Relaxed structures: I4/mcm Mo5Si3(110) on Fddd TiSi2(010)

3 cells of Mo5Si3(110) on 5 of TiSi2(010), with [001] along [101]; the film is strained by +2.5% and −0.8% in the plane and −0.5% along its normal. The learned potential PET-MAD placed the film on the substrate, for up to three pairs of terminations. DFT then relaxed up to 6 Å on each side of the interface, with the rest of the substrate held and the rest of the film rigid, and the same atoms of each slab alone.

The interface (60 Mo, 96 Si and 30 Ti atoms), relaxed in r2SCAN+rVV10:
186
Lattice="-2.3886 4.2541 0 -19.109 -8.5082 0 0 0 38.4" pbc="T T F"
Si -15.536 -6.393 6.63
Si -13.148 -2.139 6.63
Si -8.37 -2.139 6.63
Si -5.982 2.115 6.63
Si -1.204 2.115 6.63
Ti -21.492 -4.256 7.164
Ti -16.715 -4.256 7.164
Ti -11.938 -4.256 7.164
Ti -9.549 -0.002 7.164
Ti -4.772 -0.002 7.164
Si -17.915 -6.378 7.906
Si -15.526 -2.124 7.906
Si -10.749 -2.124 7.906
Si -5.972 -2.124 7.906
Si -3.583 2.13 7.906
Si -19.107 -4.254 8.31
Si -14.33 -4.254 8.31
Si -9.552 -4.254 8.31
Si -7.164 0 8.31
Si -2.387 0 8.31
Ti -15.528 -6.38 9.238
Ti -13.14 -2.126 9.238
Ti -8.362 -2.126 9.238
Ti -5.974 2.128 9.238
Ti -1.197 2.128 9.238
Si -16.721 -4.253 9.92
Si -11.944 -4.253 9.92
Si -9.555 0.001 9.92
Si -4.778 0.001 9.92
Si -0.001 0.001 9.92
Si -17.918 -6.382 10.478
Si -15.53 -2.128 10.478
Si -10.752 -2.128 10.478
Si -5.975 -2.128 10.478
Si -3.587 2.126 10.478
Ti -19.109 -4.253 11.211
Ti -14.331 -4.253 11.211
Ti -9.554 -4.253 11.211
Ti -7.166 0.001 11.211
Ti -2.388 0.001 11.211
Si -15.526 -6.381 11.935
Si -13.137 -2.127 11.935
Si -8.36 -2.127 11.935
Si -5.972 2.127 11.935
Si -1.194 2.127 11.935
Si -16.72 -4.254 12.557
Si -11.943 -4.254 12.557
Si -9.555 0 12.557
Si -4.777 0 12.557
Si 0 0 12.557
Ti -17.901 -6.393 13.295
Ti -15.541 -2.114 13.295
Ti -10.737 -2.123 13.271
Ti -5.972 -2.127 13.291
Ti -3.595 2.124 13.27
Si -9.519 -4.239 13.936
Si -2.424 -0.015 13.934
Si -19.068 -4.255 14.008
Si -14.375 -4.252 14.008
Si -7.166 0 14.089
Si -20.277 -6.392 14.525
Si -13.165 -2.115 14.526
Si -15.527 -6.381 14.628
Si -8.338 -2.091 14.656
Si -5.993 2.091 14.655
Ti -21.475 -4.276 15.249
Ti -11.967 -4.231 15.249
Ti -16.722 -4.254 15.421
Ti -4.797 -0.062 15.478
Ti -9.535 0.061 15.479
Si -17.889 -6.413 16.03
Si -15.555 -2.095 16.029
Si -10.811 -2.05 16.012
Si -3.52 2.05 16.011
Si -9.673 -4.125 16.38
Si -2.275 -0.131 16.376
Si -7.165 -0.002 16.62
Si -19.053 -4.264 16.729
Si -14.398 -4.245 16.728
Si -5.971 -2.131 17.034
Ti -13.096 -2.057 17.238
Ti -1.237 2.051 17.236
Ti -15.527 -6.385 17.523
Ti -8.604 -2.077 17.514
Ti -5.727 2.078 17.51
Si -12.113 -4.279 17.753
Si -21.347 -4.249 17.757
Si -10.741 -0.604 18.238
Si -3.614 0.575 18.234
Si -16.725 -4.261 18.273
Si -7.169 -0.018 19.236
Mo -19.193 -4.257 19.345
Mo -14.257 -4.266 19.345
Si -19.063 -6.901 19.438
Mo -7.105 -2.864 19.445
Si -14.384 -1.621 19.44
Mo -11.835 -2.615 19.549
Mo -4.843 -1.427 19.451
Mo -2.506 2.584 19.544
Mo -16.948 -5.843 20.287
Mo -16.5 -2.683 20.288
Mo -9.275 -1.252 20.336
Mo -2.134 0.06 20.345
Mo -5.067 1.221 20.334
Mo -9.818 -4.341 20.352
Mo -18.522 -8.148 21.708
Mo -19.758 -6.061 21.748
Si -15.148 -4.707 21.685
Mo -12.539 -4.637 21.711
Si -18.301 -3.824 21.684
Si -7.998 -3.287 21.744
Mo -6.572 -1.064 21.695
Si -3.951 -0.992 21.746
Mo -7.767 1.036 21.697
Mo -13.694 -2.472 21.75
Si -11.084 -2.374 21.827
Si -3.258 2.35 21.823
Mo -17.004 -5.845 23.034
Mo -16.446 -2.687 23.035
Mo -12.226 -0.167 23.041
Mo -2.114 0.142 23.04
Mo -9.247 -1.239 23.061
Mo -5.093 1.213 23.062
Si -19.103 -7.119 23.993
Si -14.348 -1.415 23.995
Si -7.169 -0.015 23.988
Mo -19.101 -4.251 24.081
Mo -14.35 -4.284 24.082
Mo -11.964 -2.85 24.115
Mo -7.166 -2.848 24.088
Mo -4.785 -1.435 24.088
Mo -2.377 2.824 24.114
Si -15.532 -6.394 25.092
Si -16.725 -4.267 25.09
Si -9.56 -2.849 25.09
Si -10.755 -0.722 25.092
Si -3.589 0.696 25.092
Si -4.782 2.823 25.09
Mo -17.924 -6.392 26.089
Mo -15.528 -2.146 26.087
Mo -13.147 -0.72 26.089
Mo -8.363 -0.728 26.087
Mo -5.981 0.698 26.089
Mo -1.197 0.69 26.087
Si -20.307 -4.976 26.204
Si -13.141 -3.558 26.204
Si -5.975 -2.14 26.204
Mo -15.246 -4.807 27.12
Mo -18.204 -3.728 27.122
Mo -8.08 -3.389 27.12
Mo -11.038 -2.31 27.122
Mo -3.873 -0.892 27.122
Mo -3.302 2.283 27.12
Mo -18.515 -8.169 28.46
Mo -19.712 -6.04 28.459
Si -17.096 -5.916 28.473
Mo -12.546 -4.622 28.459
Si -16.35 -2.624 28.472
Mo -13.737 -2.497 28.46
Si -9.184 -1.206 28.472
Mo -6.572 -1.079 28.46
Si -12.318 -0.244 28.473
Si -2.018 0.212 28.472
Mo -7.769 1.051 28.459
Si -5.152 1.174 28.473
Mo -15.208 -4.785 29.839
Mo -18.236 -3.751 29.839
Mo -8.042 -3.367 29.839
Mo -11.07 -2.333 29.839
Mo -3.904 -0.915 29.839
Mo -3.265 2.305 29.839
Mo -17.938 -6.401 30.819
Si -20.302 -4.981 30.827
Si -13.136 -3.563 30.827
Mo -15.496 -2.136 30.816
Si -5.97 -2.145 30.827
Mo -13.161 -0.729 30.819
Mo -8.33 -0.719 30.816
Mo -5.995 0.689 30.819
Mo -1.164 0.7 30.816
Si -15.523 -6.394 31.818
Si -16.722 -4.269 31.836
Si -9.556 -2.851 31.836
Si -10.745 -0.722 31.818
Si -3.579 0.697 31.818
Si -4.779 2.822 31.836

The strained slab of I4/mcm Mo5Si3(110) alone (60 Mo and 36 Si atoms), relaxed in r2SCAN+rVV10:
96
Lattice="-2.3886 4.2541 0 -19.109 -8.5082 0 0 0 25.6" pbc="T T F"
Si -19.116 -7.106 6.497
Si -14.337 -1.432 6.497
Si -7.172 -0.015 6.498
Mo -19.255 -4.368 6.726
Mo -14.199 -4.171 6.725
Mo -12.087 -2.948 6.725
Mo -7.035 -2.754 6.725
Mo -4.923 -1.531 6.726
Mo -2.259 2.918 6.725
Mo -17.034 -5.888 7.653
Mo -16.419 -2.649 7.652
Mo -9.254 -1.232 7.652
Mo -12.255 -0.215 7.653
Mo -2.088 0.186 7.652
Mo -5.09 1.203 7.652
Si -15.161 -4.733 8.92
Si -18.292 -3.804 8.919
Si -7.995 -3.315 8.921
Si -11.127 -2.386 8.921
Si -3.961 -0.968 8.92
Si -3.218 2.357 8.921
Mo -18.517 -8.155 8.954
Mo -19.714 -6.056 8.954
Mo -12.548 -4.637 8.954
Mo -13.74 -2.482 8.954
Mo -6.574 -1.064 8.954
Mo -7.771 1.035 8.954
Mo -17.008 -5.853 10.24
Mo -16.446 -2.684 10.241
Mo -9.28 -1.266 10.241
Mo -12.231 -0.181 10.241
Mo -2.115 0.152 10.241
Mo -5.065 1.237 10.24
Si -19.116 -7.105 11.225
Si -14.339 -1.433 11.225
Si -7.173 -0.015 11.225
Mo -19.099 -4.255 11.292
Mo -14.355 -4.283 11.293
Mo -7.189 -2.865 11.293
Mo -11.933 -2.837 11.293
Mo -4.768 -1.419 11.292
Mo -2.412 2.807 11.293
Si -15.534 -6.396 12.312
Si -16.728 -4.268 12.31
Si -9.562 -2.85 12.31
Si -10.757 -0.724 12.312
Si -3.591 0.694 12.312
Si -4.785 2.822 12.31
Mo -17.926 -6.393 13.309
Mo -15.531 -2.147 13.307
Mo -13.149 -0.721 13.309
Mo -8.365 -0.73 13.307
Mo -5.983 0.697 13.309
Mo -1.199 0.689 13.307
Si -20.31 -4.978 13.424
Si -13.144 -3.56 13.424
Si -5.978 -2.142 13.424
Mo -15.248 -4.809 14.341
Mo -18.207 -3.73 14.343
Mo -8.082 -3.391 14.341
Mo -11.041 -2.312 14.343
Mo -3.875 -0.893 14.343
Mo -3.305 2.281 14.341
Mo -18.517 -8.171 15.68
Mo -19.714 -6.041 15.679
Si -17.098 -5.918 15.693
Mo -12.549 -4.623 15.679
Si -16.352 -2.626 15.692
Mo -13.74 -2.499 15.68
Si -9.186 -1.208 15.692
Mo -6.574 -1.081 15.68
Si -12.321 -0.246 15.693
Si -2.02 0.21 15.692
Mo -7.771 1.049 15.679
Si -5.155 1.172 15.693
Mo -15.21 -4.787 17.059
Mo -18.238 -3.753 17.059
Mo -8.044 -3.369 17.059
Mo -11.072 -2.335 17.059
Mo -3.906 -0.917 17.059
Mo -3.267 2.303 17.059
Mo -17.94 -6.403 18.039
Si -20.305 -4.983 18.048
Si -13.139 -3.565 18.048
Mo -15.498 -2.138 18.036
Si -5.973 -2.147 18.048
Mo -13.163 -0.731 18.039
Mo -8.332 -0.72 18.036
Mo -5.997 0.687 18.039
Mo -1.167 0.698 18.036
Si -15.525 -6.395 19.038
Si -10.748 -0.723 19.038
Si -3.582 0.695 19.038
Si -16.725 -4.27 19.056
Si -9.559 -2.852 19.056
Si -4.782 2.82 19.056

The interface (60 Mo, 96 Si and 30 Ti atoms), relaxed in r2SCAN+rVV10:
186
Lattice="-2.3886 4.2541 0 -19.109 -8.5082 0 0 0 40.32" pbc="T T F"
Si -15.536 -6.393 7.454
Si -13.148 -2.139 7.454
Si -8.37 -2.139 7.454
Si -5.982 2.115 7.454
Si -1.204 2.115 7.454
Ti -21.492 -4.256 7.988
Ti -16.715 -4.256 7.988
Ti -11.938 -4.256 7.988
Ti -9.549 -0.002 7.988
Ti -4.772 -0.002 7.988
Si -17.915 -6.378 8.73
Si -15.526 -2.124 8.73
Si -10.749 -2.124 8.73
Si -5.972 -2.124 8.73
Si -3.583 2.13 8.73
Si -19.107 -4.254 9.134
Si -14.33 -4.254 9.134
Si -9.552 -4.254 9.134
Si -7.164 0 9.134
Si -2.387 0 9.134
Ti -15.528 -6.38 10.061
Ti -13.14 -2.126 10.061
Ti -8.362 -2.126 10.061
Ti -5.974 2.128 10.061
Ti -1.197 2.128 10.061
Si -16.721 -4.253 10.744
Si -11.944 -4.253 10.744
Si -9.555 0.001 10.744
Si -4.778 0.001 10.744
Si -0.001 0.001 10.744
Si -17.918 -6.382 11.302
Si -15.53 -2.128 11.302
Si -10.752 -2.128 11.302
Si -5.975 -2.128 11.302
Si -3.587 2.126 11.302
Ti -19.109 -4.253 12.035
Ti -14.331 -4.253 12.035
Ti -9.554 -4.253 12.035
Ti -7.166 0.001 12.035
Ti -2.388 0.001 12.035
Si -15.526 -6.381 12.759
Si -13.137 -2.127 12.759
Si -8.36 -2.127 12.759
Si -5.972 2.127 12.759
Si -1.194 2.127 12.759
Si -16.72 -4.254 13.381
Si -11.943 -4.254 13.381
Si -9.555 0 13.381
Si -4.777 0 13.381
Si 0 0 13.381
Ti -17.917 -6.373 14.123
Ti -10.75 -2.125 14.095
Ti -5.96 -2.143 14.056
Ti -3.582 2.12 14.141
Ti -15.539 -2.111 14.188
Si -7.14 -0.014 14.706
Si -19.093 -4.239 14.832
Si -11.968 -0.022 14.757
Si -14.353 -4.234 14.878
Si -2.386 0.001 14.856
Si -8.364 -2.157 15.295
Si -20.303 -6.376 15.437
Si -5.961 2.121 15.395
Si -15.544 -6.336 15.495
Si -13.153 -2.122 15.452
Ti -9.569 -0.041 16.042
Ti -11.92 -4.212 16.234
Ti -4.801 -0.019 16.188
Ti -2.406 4.233 16.199
Ti -16.724 -4.188 16.294
Si -5.982 -2.193 16.691
Si -17.936 -6.354 16.834
Si -10.685 -2.115 16.894
Si -15.567 -2.037 16.991
Si -3.608 2.09 16.968
Si -7.322 0.014 17.128
Si -11.859 0.013 17.3
Si -2.464 -0.042 17.459
Si -19.099 -4.158 17.572
Si -14.402 -4.137 17.716
Ti -8.211 -2.182 17.994
Ti -20.282 -6.357 18.233
Ti -13.101 -1.971 18.231
Ti -6.117 1.96 18.222
Ti -15.546 -6.271 18.394
Si -19.048 -8.475 18.749
Si -5.992 -0.913 18.728
Si -12.165 -4.165 18.813
Si -17.863 -6.11 19.205
Si -16.625 -3.999 19.338
Si -10.841 -0.322 19.523
Si -9.799 -2.579 19.74
Si -2.374 -0.908 19.742
Mo -19.247 -4.137 20.38
Mo -14.292 -4.109 20.459
Mo -7.221 -2.48 20.586
Si -14.444 -1.436 20.578
Si -7.19 0.363 20.64
Si -19.382 -6.97 20.748
Mo -12.016 -2.434 20.711
Mo -4.735 -1.148 20.762
Mo -2.517 2.935 20.773
Mo -16.537 -2.497 21.463
Mo -17.039 -5.65 21.554
Mo -9.304 -0.894 21.602
Mo -9.918 -4.192 21.695
Mo -5.059 1.501 21.651
Mo -2.266 0.438 21.782
Si -18.366 -3.586 22.85
Si -15.175 -4.489 22.886
Mo -12.59 -4.41 22.909
Mo -18.568 -7.918 22.987
Mo -19.767 -5.793 23.004
Si -8.032 -3.022 22.968
Mo -13.799 -2.271 22.956
Si -11.176 -2.113 23.02
Mo -6.647 -0.773 22.988
Mo -7.823 1.339 22.991
Si -4.057 -0.694 23.076
Si -3.299 2.654 23.081
Mo -17.034 -5.589 24.234
Mo -16.531 -2.45 24.249
Mo -9.891 -4.163 24.324
Mo -9.328 -0.987 24.313
Mo -5.15 1.488 24.323
Mo -2.163 0.433 24.362
Si -14.418 -1.172 25.215
Si -19.143 -6.838 25.255
Si -7.242 0.248 25.252
Mo -19.177 -4.006 25.357
Mo -14.394 -4.01 25.358
Mo -12.011 -2.588 25.357
Mo -7.229 -2.592 25.358
Mo -4.846 -1.17 25.357
Mo -2.451 3.08 25.358
Si -15.594 -6.135 26.355
Si -16.788 -4.007 26.352
Si -9.622 -2.589 26.352
Si -10.817 -0.463 26.355
Si -3.651 0.955 26.355
Si -4.845 3.083 26.352
Mo -15.591 -1.887 27.349
Mo -8.425 -0.469 27.349
Mo -1.259 0.949 27.349
Mo -17.986 -6.133 27.352
Mo -10.82 -4.715 27.352
Mo -6.043 0.958 27.352
Si -20.37 -4.717 27.467
Si -13.204 -3.299 27.467
Si -6.038 -1.881 27.467
Mo -15.309 -4.548 28.394
Mo -18.265 -3.467 28.397
Mo -8.143 -3.131 28.394
Mo -11.099 -2.049 28.397
Mo -3.933 -0.631 28.397
Mo -3.366 2.542 28.394
Mo -18.566 -7.913 29.723
Mo -19.784 -5.78 29.719
Si -17.144 -5.683 29.72
Mo -12.618 -4.362 29.719
Si -9.978 -4.265 29.72
Si -16.425 -2.335 29.722
Mo -13.789 -2.241 29.723
Si -9.259 -0.917 29.722
Mo -6.623 -0.823 29.723
Si -2.093 0.501 29.722
Mo -7.841 1.31 29.719
Si -5.201 1.407 29.72
Mo -15.336 -4.444 31.103
Mo -18.23 -3.576 31.099
Mo -8.17 -3.026 31.103
Mo -11.065 -2.158 31.099
Mo -3.899 -0.74 31.099
Mo -3.393 2.646 31.103
Mo -17.973 -6.184 32.014
Mo -10.807 -4.766 32.014
Mo -15.585 -1.844 32.012
Mo -8.419 -0.426 32.012
Mo -6.03 0.906 32.014
Mo -1.253 0.992 32.012
Si -20.361 -4.727 32.075
Si -13.195 -3.309 32.075
Si -6.029 -1.891 32.075
Si -15.584 -6.139 32.935
Si -10.807 -0.467 32.935
Si -3.641 0.951 32.935

The strained slab of I4/mcm Mo5Si3(110) alone (60 Mo and 36 Si atoms), relaxed in r2SCAN+rVV10:
96
Lattice="-2.3886 4.2541 0 -19.109 -8.5082 0 0 0 26.88" pbc="T T F"
Si -16.81 -3.992 6.857
Si -9.644 -2.574 6.857
Si -4.867 3.099 6.858
Si -19.199 -6.828 7.662
Si -14.421 -1.156 7.662
Si -7.256 0.262 7.662
Mo -19.175 -4.023 7.817
Mo -14.444 -3.96 7.818
Mo -12.01 -2.605 7.817
Mo -7.279 -2.542 7.818
Mo -4.844 -1.187 7.817
Mo -2.501 3.13 7.818
Mo -17.03 -5.687 8.707
Mo -9.864 -4.269 8.707
Mo -16.59 -2.296 8.707
Mo -9.425 -0.878 8.707
Mo -2.259 0.541 8.707
Mo -5.087 1.403 8.707
Mo -18.621 -7.883 10.059
Mo -19.777 -5.772 10.059
Si -15.244 -4.43 10.085
Mo -12.611 -4.354 10.059
Si -18.377 -3.553 10.085
Si -8.078 -3.012 10.085
Mo -13.844 -2.211 10.059
Si -11.211 -2.135 10.085
Mo -6.678 -0.793 10.059
Si -4.045 -0.717 10.085
Mo -7.834 1.318 10.059
Si -3.301 2.66 10.085
Mo -17.096 -5.594 11.374
Mo -9.931 -4.176 11.374
Mo -16.525 -2.389 11.375
Mo -9.359 -0.971 11.375
Mo -2.194 0.447 11.375
Mo -5.153 1.496 11.374
Si -19.2 -6.828 12.336
Si -14.423 -1.156 12.336
Si -7.257 0.262 12.336
Mo -19.202 -3.99 12.44
Mo -14.419 -3.994 12.441
Mo -12.036 -2.571 12.44
Mo -7.253 -2.576 12.441
Mo -4.87 -1.153 12.44
Mo -2.476 3.096 12.441
Si -15.619 -6.119 13.438
Si -16.813 -3.991 13.435
Si -9.647 -2.573 13.435
Si -10.842 -0.447 13.438
Si -3.676 0.972 13.438
Si -4.87 3.099 13.435
Mo -18.011 -6.116 14.435
Mo -10.845 -4.698 14.435
Mo -15.616 -1.87 14.432
Mo -8.45 -0.452 14.432
Mo -6.068 0.974 14.435
Mo -1.284 0.966 14.432
Si -20.394 -4.701 14.55
Si -13.229 -3.283 14.55
Si -6.063 -1.865 14.55
Mo -15.334 -4.532 15.477
Mo -18.29 -3.451 15.48
Mo -8.168 -3.114 15.477
Mo -11.124 -2.033 15.48
Mo -3.958 -0.615 15.48
Mo -3.39 2.558 15.477
Mo -18.591 -7.897 16.806
Mo -19.809 -5.764 16.802
Si -17.169 -5.667 16.804
Mo -12.643 -4.346 16.802
Si -10.003 -4.249 16.804
Si -16.45 -2.319 16.805
Mo -13.814 -2.224 16.806
Si -9.284 -0.901 16.805
Mo -6.648 -0.807 16.806
Si -2.118 0.517 16.805
Mo -7.866 1.327 16.802
Si -5.226 1.423 16.804
Mo -15.361 -4.428 18.187
Mo -18.255 -3.559 18.183
Mo -8.195 -3.01 18.187
Mo -11.089 -2.141 18.183
Mo -3.923 -0.723 18.183
Mo -3.418 2.663 18.187
Mo -17.998 -6.167 19.097
Mo -10.832 -4.749 19.097
Mo -15.61 -1.828 19.096
Mo -8.444 -0.41 19.096
Mo -6.055 0.923 19.097
Mo -1.278 1.008 19.096
Si -20.385 -4.711 19.158
Si -13.22 -3.293 19.158
Si -6.054 -1.875 19.158
Si -15.609 -6.122 20.018
Si -10.831 -0.45 20.018
Si -3.666 0.968 20.018

The interface (60 Mo, 96 Si and 30 Ti atoms), relaxed in r2SCAN+rVV10:
186
Lattice="-2.3886 4.2541 0 -19.109 -8.5082 0 0 0 38.4" pbc="T T F"
Si -15.536 -6.393 6.78
Si -13.148 -2.139 6.78
Si -8.37 -2.139 6.78
Si -5.982 2.115 6.78
Si -1.204 2.115 6.78
Ti -21.492 -4.256 7.314
Ti -16.715 -4.256 7.314
Ti -11.938 -4.256 7.314
Ti -9.549 -0.002 7.314
Ti -4.772 -0.002 7.314
Si -17.915 -6.378 8.056
Si -15.526 -2.124 8.056
Si -10.749 -2.124 8.056
Si -5.972 -2.124 8.056
Si -3.583 2.13 8.056
Si -19.107 -4.254 8.46
Si -14.33 -4.254 8.46
Si -9.552 -4.254 8.46
Si -7.164 0 8.46
Si -2.387 0 8.46
Ti -15.528 -6.38 9.387
Ti -13.14 -2.126 9.387
Ti -8.362 -2.126 9.387
Ti -5.974 2.128 9.387
Ti -1.197 2.128 9.387
Si -16.721 -4.253 10.07
Si -11.944 -4.253 10.07
Si -9.555 0.001 10.07
Si -4.778 0.001 10.07
Si -0.001 0.001 10.07
Si -17.918 -6.382 10.628
Si -15.53 -2.128 10.628
Si -10.752 -2.128 10.628
Si -5.975 -2.128 10.628
Si -3.587 2.126 10.628
Ti -19.109 -4.253 11.361
Ti -14.331 -4.253 11.361
Ti -9.554 -4.253 11.361
Ti -7.166 0.001 11.361
Ti -2.388 0.001 11.361
Si -15.526 -6.381 12.085
Si -13.137 -2.127 12.085
Si -8.36 -2.127 12.085
Si -5.972 2.127 12.085
Si -1.194 2.127 12.085
Si -16.72 -4.254 12.707
Si -11.943 -4.254 12.707
Si -9.555 0 12.707
Si -4.777 0 12.707
Si 0 0 12.707
Ti -10.726 -2.129 13.422
Ti -3.593 2.109 13.401
Ti -17.928 -6.377 13.475
Ti -15.538 -2.098 13.485
Ti -5.953 -2.15 13.472
Si -11.901 0.003 14.016
Si -2.413 -0.021 14.027
Si -7.15 -0.028 14.136
Si -19.125 -4.243 14.228
Si -14.349 -4.232 14.162
Si -13.127 -2.094 14.7
Si -1.221 2.098 14.7
Si -15.569 -6.324 14.814
Si -8.293 -2.134 14.766
Si -5.987 2.062 14.756
Ti -11.879 -4.197 15.527
Ti -4.832 -0.102 15.466
Ti -9.461 0.021 15.461
Ti -2.455 4.193 15.537
Ti -16.769 -4.167 15.677
Si -10.609 -2.105 16.146
Si -3.647 1.999 16.138
Si -18.051 -6.392 16.26
Si -15.464 -2.023 16.309
Si -9.445 -4.144 16.449
Si -2.453 -0.238 16.442
Si -5.927 -2.194 16.519
Si -7.136 -0.077 16.712
Si -14.24 -4.141 16.809
Si -19.201 -4.221 16.909
Ti -12.895 -2.033 17.383
Ti -1.371 1.928 17.377
Ti -15.805 -6.011 17.587
Ti -8.298 -2.226 17.837
Ti -5.933 2.047 17.826
Si -10.553 -0.806 18.155
Si -3.69 0.673 18.171
Si -10.996 -3.73 18.341
Si -16.87 -3.619 18.257
Si -3.295 3.581 18.342
Si -5.896 -2.285 19.081
Si -7.082 -0.159 19.129
Si -18.791 -7.143 19.2
Si -13.366 -3.905 19.177
Si -20.018 -5.107 19.28
Si -14.357 -1.708 19.298
Si -16.511 -4.723 20.233
Mo -18.908 -3.123 20.236
Si -9.405 -3.034 20.195
Mo -11.917 -1.8 20.212
Mo -9.473 -0.171 20.172
Mo -4.688 -0.177 20.168
Mo -2.161 1.261 20.248
Si -4.731 2.633 20.195
Mo -14.219 -6.046 20.255
Mo -11.516 -4.323 21.213
Mo -7.336 -1.782 21.232
Mo -6.811 1.385 21.235
Mo -2.583 3.851 21.202
Mo -18.627 -5.752 21.317
Mo -14.534 -3.355 21.317
Mo -10.058 -2.035 22.539
Mo -2.858 -0.572 22.544
Mo -11.253 0.104 22.537
Mo -4.056 1.57 22.54
Mo -15.979 -5.614 22.608
Si -13.379 -5.485 22.6
Si -19.794 -3.583 22.596
Mo -17.18 -3.493 22.589
Si -12.651 -2.143 22.6
Si -5.461 -0.676 22.557
Si -8.657 0.228 22.561
Si -1.459 1.665 22.61
Mo -11.545 -4.347 23.926
Mo -7.337 -1.825 23.894
Mo -6.773 1.351 23.896
Mo -2.553 3.841 23.929
Mo -18.702 -5.768 23.955
Mo -14.489 -3.273 23.952
Si -16.604 -4.508 24.841
Si -9.438 -3.09 24.841
Si -4.661 2.582 24.841
Mo -16.599 -7.345 24.956
Mo -14.216 -5.923 24.956
Mo -11.822 -1.673 24.956
Mo -9.439 -0.251 24.956
Mo -4.656 -0.255 24.956
Mo -2.273 1.167 24.956
Si -18.993 -7.343 25.951
Si -20.188 -5.216 25.953
Si -13.022 -3.798 25.953
Si -5.856 -2.38 25.953
Si -14.216 -1.671 25.951
Si -7.05 -0.252 25.951
Si -15.409 -6.631 27.029
Mo -17.798 -5.219 26.952
Mo -15.408 -3.796 26.953
Mo -10.632 -3.801 26.952
Mo -8.242 -2.378 26.953
Si -10.631 -0.959 27.029
Si -3.466 0.459 27.029
Mo -5.855 1.871 26.952
Mo -3.465 3.294 26.953
Mo -13.308 -5.394 28
Mo -19.895 -3.62 27.995
Mo -12.729 -2.202 27.995
Mo -5.564 -0.784 27.995
Mo -8.53 0.278 28
Mo -1.365 1.696 28
Si -18.638 -5.687 29.329
Mo -16.002 -5.58 29.31
Si -11.472 -4.269 29.329
Mo -17.202 -3.434 29.307
Si -14.564 -3.325 29.327
Mo -10.036 -2.016 29.307
Si -7.398 -1.907 29.327
Mo -2.87 -0.598 29.307
Mo -11.225 0.093 29.31
Si -6.695 1.403 29.329
Mo -4.059 1.511 29.31
Si -2.621 3.765 29.327
Mo -13.358 -5.453 30.634
Mo -19.837 -3.563 30.636
Mo -12.671 -2.145 30.636
Mo -5.505 -0.727 30.636
Mo -8.581 0.219 30.634
Mo -1.415 1.637 30.634
Mo -17.66 -5.116 31.513
Mo -15.536 -3.909 31.509
Mo -10.494 -3.698 31.513
Mo -8.37 -2.491 31.509
Mo -5.716 1.974 31.513
Mo -3.593 3.181 31.509
Si -15.401 -6.64 31.721
Si -10.624 -0.968 31.721
Si -3.458 0.451 31.721

The strained slab of I4/mcm Mo5Si3(110) alone (60 Mo and 36 Si atoms), relaxed in r2SCAN+rVV10:
96
Lattice="-2.3886 4.2541 0 -19.109 -8.5082 0 0 0 25.6" pbc="T T F"
Si -18.995 -7.383 6.591
Si -20.19 -5.256 6.593
Si -13.024 -3.838 6.593
Si -5.858 -2.42 6.593
Si -14.218 -1.71 6.591
Si -7.052 -0.292 6.591
Si -16.607 -4.547 7.509
Si -9.441 -3.129 7.509
Si -4.664 2.543 7.509
Mo -16.583 -7.38 7.603
Mo -14.242 -5.967 7.603
Mo -11.805 -1.708 7.603
Mo -9.465 -0.295 7.603
Mo -4.639 -0.29 7.603
Mo -2.299 1.123 7.603
Mo -18.667 -5.77 8.582
Mo -11.501 -4.352 8.582
Mo -14.547 -3.323 8.582
Mo -7.381 -1.905 8.582
Mo -6.724 1.32 8.582
Mo -2.604 3.767 8.582
Mo -16.009 -5.595 9.906
Si -13.41 -5.499 9.916
Si -19.805 -3.595 9.916
Mo -17.206 -3.499 9.906
Si -12.639 -2.177 9.916
Mo -10.04 -2.081 9.906
Si -5.473 -0.759 9.916
Mo -2.874 -0.663 9.906
Mo -11.232 0.077 9.906
Si -8.633 0.173 9.916
Mo -4.066 1.495 9.906
Si -1.467 1.591 9.916
Mo -18.72 -5.803 11.241
Mo -11.554 -4.385 11.241
Mo -14.495 -3.291 11.241
Mo -7.33 -1.873 11.241
Mo -6.777 1.287 11.241
Mo -2.552 3.799 11.241
Si -16.609 -4.548 12.177
Si -9.443 -3.13 12.177
Si -4.665 2.542 12.177
Mo -16.604 -7.385 12.293
Mo -14.221 -5.963 12.292
Mo -11.827 -1.713 12.293
Mo -9.444 -0.291 12.292
Mo -4.661 -0.295 12.293
Mo -2.278 1.127 12.292
Si -18.998 -7.382 13.287
Si -20.193 -5.256 13.29
Si -13.027 -3.837 13.29
Si -5.861 -2.42 13.29
Si -14.22 -1.71 13.287
Si -7.054 -0.292 13.287
Mo -17.803 -5.258 14.288
Mo -15.413 -3.836 14.289
Mo -10.637 -3.84 14.288
Mo -8.247 -2.418 14.289
Mo -5.859 1.832 14.288
Mo -3.469 3.254 14.289
Si -15.413 -6.671 14.366
Si -10.636 -0.999 14.366
Si -3.47 0.419 14.366
Mo -13.312 -5.434 15.337
Mo -19.9 -3.659 15.332
Mo -12.734 -2.241 15.332
Mo -5.568 -0.823 15.332
Mo -8.535 0.238 15.337
Mo -1.369 1.656 15.337
Mo -16.007 -5.619 16.646
Mo -17.206 -3.474 16.644
Mo -10.041 -2.055 16.644
Mo -2.875 -0.637 16.644
Mo -11.23 0.053 16.646
Mo -4.064 1.471 16.646
Si -18.643 -5.727 16.665
Si -11.477 -4.309 16.665
Si -14.569 -3.365 16.663
Si -7.403 -1.947 16.663
Si -6.7 1.363 16.665
Si -2.626 3.725 16.663
Mo -13.363 -5.493 17.97
Mo -19.841 -3.602 17.972
Mo -12.676 -2.184 17.972
Mo -5.51 -0.766 17.972
Mo -8.586 0.179 17.97
Mo -1.42 1.597 17.97
Mo -17.664 -5.156 18.85
Mo -15.54 -3.948 18.846
Mo -10.498 -3.738 18.85
Mo -8.375 -2.53 18.846
Mo -5.721 1.934 18.85
Mo -3.597 3.142 18.846
Si -15.405 -6.679 19.057
Si -10.628 -1.007 19.057
Si -3.462 0.411 19.057
